Relaxed structures: P63/mmc Tm(0001) on Pm-3m CoAl(110)

8 cells of Tm(0001) on 8 of CoAl(110), with [1-540] along [1-13]; the film is strained by +4.2% and −1.3% in the plane and −1.0% along its normal. The learned potential PET-MAD placed the film on the substrate, for up to three pairs of terminations. DFT then relaxed up to 6 Å on each side of the interface, with the rest of the substrate held and the rest of the film rigid, and the same atoms of each slab alone.

The interface (Al48Co48Tm40), relaxed in r2SCAN+rVV10:
136
Lattice="-8.4495 -3.9832 0 5.633 -7.9663 0 0 0 38.4" pbc="T T F"
Al -4.224 -7.962 7.228
Al -1.408 -7.962 7.228
Al 1.409 -7.962 7.228
Al 4.225 -7.962 7.228
Al -7.041 -3.979 7.228
Al -4.224 -3.979 7.228
Al -1.408 -3.979 7.228
Al 1.409 -3.979 7.228
Co -2.816 -9.955 7.387
Co 0.001 -9.955 7.387
Co -5.632 -5.972 7.387
Co -2.816 -5.972 7.387
Co 0.001 -5.972 7.387
Co 2.817 -5.972 7.387
Co -2.816 -1.989 7.387
Co 0.001 -1.989 7.387
Al -1.408 -9.958 9.278
Co -2.816 -7.967 9.324
Co 0.001 -7.967 9.324
Co 2.817 -7.967 9.324
Al -4.225 -5.975 9.278
Al -1.408 -5.975 9.278
Al 1.408 -5.975 9.278
Al 4.225 -5.975 9.278
Co -5.633 -3.984 9.324
Co -2.816 -3.984 9.324
Co 0 -3.984 9.324
Co 2.817 -3.984 9.324
Al -4.225 -1.992 9.278
Al -1.408 -1.992 9.278
Al 1.408 -1.992 9.278
Co 0.001 -0.001 9.324
Co -2.816 -9.958 11.281
Co 0 -9.958 11.281
Al -4.225 -7.966 11.271
Al -1.409 -7.966 11.271
Al 1.408 -7.966 11.271
Al 4.224 -7.966 11.271
Co -5.633 -5.975 11.281
Co -2.816 -5.975 11.281
Co 0 -5.975 11.281
Co 2.817 -5.975 11.281
Al -7.042 -3.983 11.271
Al -4.225 -3.983 11.271
Al -1.409 -3.983 11.271
Al 1.408 -3.983 11.271
Co -2.816 -1.992 11.281
Co 0 -1.992 11.281
Al -4.216 -9.954 13.262
Al -1.408 -9.959 13.273
Co -2.812 -7.965 13.28
Co -0.006 -7.968 13.276
Co 2.825 -7.966 13.27
Al -4.224 -5.977 13.254
Al -1.407 -5.975 13.256
Al 1.408 -5.972 13.256
Co -5.642 -3.984 13.269
Co -2.81 -3.982 13.277
Co -0.003 -3.985 13.283
Co 2.817 -3.983 13.274
Al -4.225 -1.992 13.271
Al -1.407 -1.992 13.273
Al 1.4 -1.995 13.261
Co 0 -0.001 13.278
Al 1.417 -7.979 15.249
Co -5.638 -5.983 15.201
Co -2.802 -5.973 15.225
Co -0.012 -5.976 15.228
Co 2.821 -5.966 15.205
Al -4.234 -3.97 15.249
Co -2.815 -9.952 15.254
Co -0.013 -9.963 15.257
Al -4.226 -7.965 15.309
Al -1.419 -7.976 15.318
Al 4.252 -7.97 15.309
Al -7.066 -3.98 15.312
Al -1.396 -3.975 15.322
Al 1.41 -3.986 15.314
Co -2.803 -1.988 15.257
Co 0.001 -2 15.256
Al 1.401 -6.023 17.142
Al -4.217 -5.928 17.129
Co 2.817 -7.961 17.225
Al -6.985 -5.992 17.203
Al 4.176 -5.959 17.202
Co -5.627 -3.989 17.23
Al -1.419 -9.96 17.337
Al 1.41 -9.954 17.266
Co 0.047 -7.978 17.252
Al -1.411 -5.976 17.256
Co -2.866 -3.968 17.26
Al -1.397 -1.989 17.325
Co -5.629 -7.969 17.4
Co -2.815 -7.94 17.379
Co -0.002 -4.008 17.404
Co -0.002 -0.003 17.424
Tm 2.64 -8.561 19.721
Tm -0.872 -7.813 19.657
Tm -1.909 -4.164 19.655
Tm -5.431 -3.347 19.72
Tm -4.313 -6.887 19.762
Tm 1.538 -5.019 19.769
Tm -3.271 -10.254 19.855
Tm 0.481 -1.675 19.864
Tm -1.255 -9.794 22.506
Tm -2.332 -6.298 22.528
Tm -5.846 -5.329 22.545
Tm -3.396 -2.783 22.516
Tm -4.809 -8.786 22.592
Tm 4.698 -8.264 22.605
Tm 1.178 -7.261 22.555
Tm 0.094 -3.776 22.607
Tm -3.322 -10.222 25.257
Tm 2.663 -8.729 25.257
Tm -0.857 -7.733 25.257
Tm -4.378 -6.737 25.257
Tm 1.607 -5.243 25.257
Tm -1.914 -4.247 25.257
Tm -5.434 -3.252 25.257
Tm 0.551 -1.758 25.257
Tm -1.29 -9.769 28.124
Tm -4.81 -8.773 28.124
Tm 4.695 -8.275 28.124
Tm 1.175 -7.28 28.124
Tm -2.346 -6.284 28.124
Tm -5.867 -5.288 28.124
Tm 0.118 -3.795 28.124
Tm -3.402 -2.799 28.124
Tm -3.324 -10.226 30.877
Tm 2.662 -8.733 30.877
Tm -0.859 -7.737 30.877
Tm -4.38 -6.741 30.877
Tm 1.605 -5.248 30.877
Tm -1.915 -4.252 30.877
Tm -5.436 -3.256 30.877
Tm 0.549 -1.762 30.877

The strained slab of P63/mmc Tm(0001) alone (Tm40), relaxed in r2SCAN+rVV10:
40
Lattice="-8.4495 -3.9832 0 5.633 -7.9663 0 0 0 25.6" pbc="T T F"
Tm -3.291 -10.22 7.385
Tm 2.694 -8.727 7.382
Tm -0.827 -7.731 7.383
Tm -4.348 -6.735 7.383
Tm 1.638 -5.241 7.384
Tm -1.883 -4.245 7.387
Tm -5.404 -3.249 7.384
Tm 0.582 -1.756 7.381
Tm -1.259 -9.792 10.061
Tm -4.779 -8.796 10.061
Tm 4.726 -8.298 10.06
Tm 1.206 -7.302 10.06
Tm -2.315 -6.306 10.061
Tm -5.835 -5.311 10.06
Tm 0.15 -3.817 10.061
Tm -3.371 -2.821 10.061
Tm -3.287 -10.239 12.815
Tm 2.698 -8.746 12.815
Tm -0.822 -7.75 12.815
Tm -4.343 -6.754 12.815
Tm 1.642 -5.26 12.815
Tm -1.878 -4.265 12.815
Tm -5.399 -3.269 12.815
Tm 0.586 -1.775 12.815
Tm -1.255 -9.786 15.682
Tm -4.775 -8.79 15.682
Tm 4.731 -8.293 15.682
Tm 1.21 -7.297 15.682
Tm -2.311 -6.301 15.682
Tm -5.831 -5.305 15.682
Tm 0.154 -3.812 15.682
Tm -3.367 -2.816 15.682
Tm -3.288 -10.244 18.435
Tm 2.697 -8.75 18.435
Tm -0.824 -7.754 18.435
Tm -4.344 -6.758 18.435
Tm 1.641 -5.265 18.435
Tm -1.88 -4.269 18.435
Tm -5.401 -3.273 18.435
Tm 0.584 -1.779 18.435
